Relaxed structures from a DFT study of the gas-phase reaction RuO4 + SiCl(OSiH3)3 → RuO3(OSi(OSiH3)3)Cl; second reactant: a molecular model of a chloride, surface modeled: silica

They can include metastable forms and fragments. Learned potentials proposed many of the starting structures.

A free molecule (1 Cl, 9 H, 7 O, 1 Ru and 4 Si atoms, singlet), relaxed in ωB97X-D3(BJ):
22
pbc="F F F"
Ru 2.482 -0.285 0.341
Cl 4.622 0.466 1.032
O 2.223 1.241 -0.233
O 2.151 -0.577 1.93
O 3.27 -1.412 -0.563
O 0.792 -0.924 -0.268
Si -0.668 -0.244 0.067
O -0.711 1.238 -0.582
Si -0.469 1.953 -2.048
H 0.139 3.282 -1.816
H -1.771 2.1 -2.742
H 0.439 1.108 -2.866
O -1.799 -1.204 -0.554
Si -1.873 -2.723 -1.194
H -3.304 -3.058 -1.38
H -1.237 -3.694 -0.27
H -1.172 -2.746 -2.502
O -0.823 -0.099 1.668
Si -0.619 1.129 2.754
H 0.545 1.959 2.353
H -0.378 0.519 4.081
H -1.84 1.969 2.79
